Relaxed structures: CuHg2GaSe3S

The Cu and Hg atoms of CuHg2GaSe3S were arranged in different patterns on the sites that they share. All patterns used one cell of 16 atoms with 6 of these sites, and the atoms and the lattice relaxed.

CuHg2GaSe3S (Cm), Cm order with 67% unlike pairs, relaxed in r2SCAN (VASP):
{"group": "Cm", "cell": {"a": 8.123, "b": 8.181, "c": 7.18, "beta": 124.28}, "sites": [["Cu", "2a", 0.4781, 0.5, 0.9889], ["Ga", "2a", 0.0064, 0.5, 0.9976], ["Hg", "4b", 0.0069, 0.2553, 0.5071], ["S", "2a", 0.1389, 0.5, 0.7836], ["Se", "2a", 0.1419, 0, 0.785], ["Se", "4b", 0.1104, 0.2477, 0.2154]]}

CuHg2GaSe3S (Cm), Cm order with 67% unlike pairs, relaxed in PBEsol (GPAW):
{"group": "Cm", "cell": {"a": 8.087, "b": 8.147, "c": 7.142, "beta": 124.29}, "sites": [["Cu", "2a", 0.4783, 0.5, 0.9884], ["Ga", "2a", 0.006, 0.5, 0.9986], ["Hg", "4b", 0.0073, 0.2557, 0.5074], ["S", "2a", 0.1402, 0.5, 0.781], ["Se", "2a", 0.1382, 0, 0.7834], ["Se", "4b", 0.1113, 0.2448, 0.2169]]}

CuHg2GaSe3S (P1), relaxed in PBEsol (GPAW):
16
Lattice="2.9086 2.929 -5.6921 2.9381 2.9137 5.699 5.8264 -5.8225 0.0244" pbc="T T T"
Hg 2.944 0.065 -2.837
Cu 5.743 2.855 -2.749
Se 7.281 -1.667 -1.46
S 4.381 1.67 -1.427
Hg 5.821 -5.776 -0.003
Hg 5.831 0.057 -0.012
Ga 2.971 2.899 -0.037
Se 4.159 -1.414 1.456
Se 9.996 -1.403 1.471
Se 1.704 1.436 1.457
Se 7.541 1.446 1.472
Hg 5.872 -2.854 2.87
Cu 8.671 -0.064 2.958
Se 4.382 1.237 4.223
S 7.309 -1.249 4.281
Ga 5.899 -0.02 5.671

CuHg2GaSe3S (Cm), Cm order with 50% unlike pairs, relaxed in r2SCAN (VASP):
{"group": "Cm", "cell": {"a": 11.425, "b": 8.254, "c": 8.327, "beta": 90.41}, "sites": [["Cu", "4b", 0.2363, 0.2642, 0.2478], ["Ga", "2a", 0.004, 0.5, 0.0168], ["Ga", "2a", 0.0059, 0, 0.4968], ["Hg", "2a", 0.0002, 0.5, 0.4718], ["Hg", "2a", 0.0054, 0, 0.0169], ["Hg", "4b", 0.2603, 0.2439, 0.7491], ["S", "2a", 0.1121, 0, 0.7337], ["S", "2a", 0.1356, 0.5, 0.2263], ["Se", "2a", 0.1122, 0.5, 0.7659], ["Se", "2a", 0.1424, 0, 0.2757], ["Se", "4b", 0.3722, 0.271, 0.4753], ["Se", "4b", 0.3724, 0.2318, 0.0259]]}

CuHg2GaSe3S (Cm), Cm order with 50% unlike pairs, relaxed in PBEsol (GPAW):
{"group": "Cm", "cell": {"a": 11.412, "b": 8.208, "c": 8.267, "beta": 90.38}, "sites": [["Cu", "4b", 0.2358, 0.2633, 0.2486], ["Ga", "2a", 0.0031, 0.5, 0.0167], ["Ga", "2a", 0.0052, 0, 0.4955], ["Hg", "2a", 0.0016, 0.5, 0.4733], ["Hg", "2a", 0.0057, 0, 0.0136], ["Hg", "4b", 0.2595, 0.2434, 0.7495], ["S", "2a", 0.114, 0, 0.7361], ["S", "2a", 0.1371, 0.5, 0.229], ["Se", "2a", 0.1138, 0.5, 0.7636], ["Se", "2a", 0.1434, 0, 0.2725], ["Se", "4b", 0.3712, 0.2683, 0.4749], ["Se", "4b", 0.3714, 0.2344, 0.0268]]}

CuHg2GaSe3S (Cc), relaxed in PBEsol (GPAW):
{"group": "Cc", "cell": {"a": 11.408, "b": 8.293, "c": 8.176, "beta": 90.31}, "sites": [["Cu", "4a", 0.0022, 0.016, 0.7474], ["Ga", "4a", 0.2535, 0.2467, 0.0061], ["Hg", "4a", 0.2519, 0.2282, 0.4961], ["Hg", "4a", 0.4857, 0.0067, 0.2487], ["S", "4a", 0.3772, 0.271, 0.2341], ["Se", "4a", 0.114, 0.0235, 0.9998], ["Se", "4a", 0.1342, 0.4901, 0.0003], ["Se", "4a", 0.3813, 0.2743, 0.7676]]}
